Relaxed structures: Fm-3m CsF(100) on Fm-3m PbSe(100)

5 cells of CsF(100) on 5 of PbSe(100), with [03-1] along [01-3]; the film is strained by +3.3% and +3.3% in the plane and −1.2% along its normal. The learned potential PET-MAD placed the film on the substrate, for up to three pairs of terminations. DFT then relaxed up to 6 Å on each side of the interface, with the rest of the substrate held and the rest of the film rigid, and the same atoms of each slab alone.

The interface (35 Cs, 35 F, 40 Pb and 40 Se atoms), relaxed in r2SCAN+rVV10:
150
Lattice="4.3452 8.6904 0 -8.6904 4.3452 0 0 0 56" pbc="T T F"
Pb -2.178 2.171 6.709
Se -4.348 4.338 6.689
Se -0.002 4.338 6.689
Pb -6.523 6.516 6.709
Pb -2.178 6.516 6.709
Pb 2.167 6.516 6.709
Se -4.348 8.683 6.689
Se -0.003 8.683 6.689
Pb -2.178 10.861 6.709
Se -4.348 13.028 6.689
Se -2.177 2.169 9.594
Pb -4.349 4.345 9.587
Pb -0.003 4.345 9.587
Se -6.522 6.514 9.594
Se -2.177 6.514 9.594
Se 2.168 6.514 9.594
Pb -4.349 8.69 9.587
Pb -0.003 8.69 9.587
Pb 4.342 8.69 9.587
Se -2.177 10.859 9.594
Se 0 0 12.796
Pb -2.173 2.173 12.796
Se -4.345 4.345 12.796
Se 0 4.345 12.796
Pb -6.518 6.518 12.796
Pb -2.173 6.518 12.796
Pb 2.173 6.518 12.796
Se -4.345 8.69 12.796
Se 0 8.69 12.796
Pb -2.173 10.863 12.796
Pb 0 0 15.868
Se -2.173 2.173 15.868
Pb -4.345 4.345 15.868
Pb 0 4.345 15.868
Se -6.518 6.518 15.868
Se -2.173 6.518 15.868
Se 2.173 6.518 15.868
Pb -4.345 8.69 15.868
Pb 0 8.69 15.868
Se -2.173 10.863 15.868
Se 0 0 18.941
Pb -2.173 2.173 18.941
Se -4.345 4.345 18.941
Se 0 4.345 18.941
Pb -6.518 6.518 18.941
Pb -2.173 6.518 18.941
Pb 2.173 6.518 18.941
Se -4.345 8.69 18.941
Se 0 8.69 18.941
Pb -2.173 10.863 18.941
Pb 0 0 22.013
Se -2.173 2.173 22.013
Pb -4.345 4.345 22.013
Pb 0 4.345 22.013
Se -6.518 6.518 22.013
Se -2.173 6.518 22.013
Se 2.173 6.518 22.013
Pb -4.345 8.69 22.013
Pb 0 8.69 22.013
Se -2.173 10.863 22.013
Pb -2.116 2.206 25.126
Se -4.356 4.336 25.086
Se 0.017 8.679 25.108
Pb -2.226 10.798 25.128
Se -0.009 4.346 25.16
Pb -2.168 6.507 25.156
Se -4.333 8.666 25.16
Se -4.342 13.024 25.177
Pb 2.187 6.412 25.274
Pb -6.532 6.6 25.255
Pb -4.422 4.285 27.895
Pb 0.075 8.708 27.927
Pb -4.339 12.995 28.017
Se -2.182 2.169 28.1
Se -2.163 10.851 28.099
Se -6.486 6.5 28.227
Se -2.162 6.498 28.151
Se 2.157 6.52 28.233
Pb -0.153 4.373 28.423
Pb -4.215 8.558 28.426
F -0.646 4.513 30.82
F -3.766 8.302 30.821
Cs -4.075 5.003 31.474
Cs -0.372 7.687 31.467
Cs -1.324 1.502 31.555
Cs -6.553 8.539 31.581
Cs -3.118 11.217 31.57
F -0.037 10.7 31.737
F -6.963 5.446 31.809
F 2.518 7.275 31.831
F -3.847 5.102 34.411
F -0.571 7.587 34.424
F -1.324 1.648 34.516
Cs -0.877 4.596 34.483
Cs -3.532 8.099 34.486
F -6.55 8.515 34.512
Cs -0.032 10.684 34.529
F -3.087 11.048 34.523
Cs -6.987 5.447 34.575
Cs 2.571 7.248 34.583
Cs -1.335 1.568 37.449
F -0.901 4.609 37.449
Cs -3.942 5.044 37.449
F -6.984 5.479 37.449
F 2.576 7.216 37.449
Cs -0.466 7.651 37.449
F -3.508 8.086 37.449
Cs -6.549 8.52 37.449
F -0.032 10.693 37.449
Cs -3.073 11.127 37.449
F -1.335 1.568 40.389
Cs -0.901 4.609 40.389
F -3.942 5.044 40.389
Cs -6.984 5.479 40.389
Cs 2.576 7.216 40.389
F -0.466 7.651 40.389
Cs -3.508 8.086 40.389
F -6.549 8.52 40.389
Cs -0.032 10.693 40.389
F -3.073 11.127 40.389
Cs -1.335 1.568 43.329
F -0.901 4.609 43.329
Cs -3.942 5.044 43.329
F -6.984 5.479 43.329
F 2.576 7.216 43.329
Cs -0.466 7.651 43.329
F -3.508 8.086 43.329
Cs -6.549 8.52 43.329
F -0.032 10.693 43.329
Cs -3.073 11.127 43.329
F -1.346 1.569 46.329
Cs -0.891 4.618 46.278
F -3.953 5.045 46.329
Cs -6.974 5.487 46.278
Cs 2.586 7.225 46.278
F -0.477 7.652 46.329
Cs -3.498 8.094 46.278
F -6.56 8.521 46.329
Cs -0.022 10.701 46.278
F -3.084 11.128 46.329
F -0.906 4.606 49.148
F -6.989 5.475 49.148
F 2.57 7.213 49.148
F -3.513 8.082 49.148
F -0.037 10.689 49.148
Cs -1.336 1.567 49.237
Cs -3.943 5.043 49.237
Cs -0.467 7.651 49.237
Cs -6.55 8.52 49.237
Cs -3.074 11.127 49.237

The strained slab of Fm-3m CsF(100) alone (35 Cs and 35 F atoms), relaxed in r2SCAN+rVV10:
70
Lattice="4.3452 8.6904 0 -8.6904 4.3452 0 0 0 30.72" pbc="T T F"
Cs -1.337 1.563 6.5
Cs -3.948 5.038 6.506
Cs -0.471 7.652 6.503
Cs -6.551 8.522 6.503
Cs -3.075 11.131 6.503
F -0.914 4.614 6.583
F -6.991 5.48 6.586
F 2.557 7.22 6.582
F -3.524 8.081 6.589
F -0.047 10.692 6.588
F -1.34 1.556 9.412
F -3.956 5.035 9.421
F -0.463 7.644 9.415
F -6.557 8.514 9.409
F -3.08 11.124 9.414
Cs -0.891 4.6 9.466
Cs -6.98 5.467 9.472
Cs 2.585 7.206 9.473
Cs -3.497 8.07 9.468
Cs -0.022 10.681 9.468
Cs -1.322 1.562 12.432
F -0.888 4.604 12.432
Cs -3.929 5.038 12.432
F -6.971 5.473 12.432
F 2.589 7.211 12.432
Cs -0.453 7.645 12.432
F -3.495 8.08 12.432
Cs -6.536 8.514 12.432
F -0.018 10.687 12.432
Cs -3.06 11.121 12.432
F -1.322 1.562 15.372
Cs -0.888 4.604 15.372
F -3.929 5.038 15.372
Cs -6.971 5.473 15.372
Cs 2.589 7.211 15.372
F -0.453 7.645 15.372
Cs -3.495 8.08 15.372
F -6.536 8.514 15.372
Cs -0.018 10.687 15.372
F -3.06 11.121 15.372
Cs -1.322 1.562 18.312
F -0.888 4.604 18.312
Cs -3.929 5.038 18.312
F -6.971 5.473 18.312
F 2.589 7.211 18.312
Cs -0.453 7.645 18.312
F -3.495 8.08 18.312
Cs -6.536 8.514 18.312
F -0.018 10.687 18.312
Cs -3.06 11.121 18.312
F -1.333 1.563 21.311
Cs -0.878 4.612 21.26
F -3.94 5.039 21.311
Cs -6.961 5.481 21.26
Cs 2.599 7.219 21.26
F -0.464 7.646 21.311
Cs -3.485 8.088 21.26
F -6.547 8.515 21.311
Cs -0.009 10.695 21.26
F -3.071 11.122 21.311
F -0.893 4.6 24.131
F -6.976 5.469 24.131
F 2.583 7.207 24.131
F -3.5 8.076 24.131
F -0.024 10.684 24.131
Cs -1.323 1.562 24.22
Cs -3.93 5.038 24.22
Cs -0.454 7.645 24.22
Cs -6.537 8.514 24.22
Cs -3.061 11.121 24.22
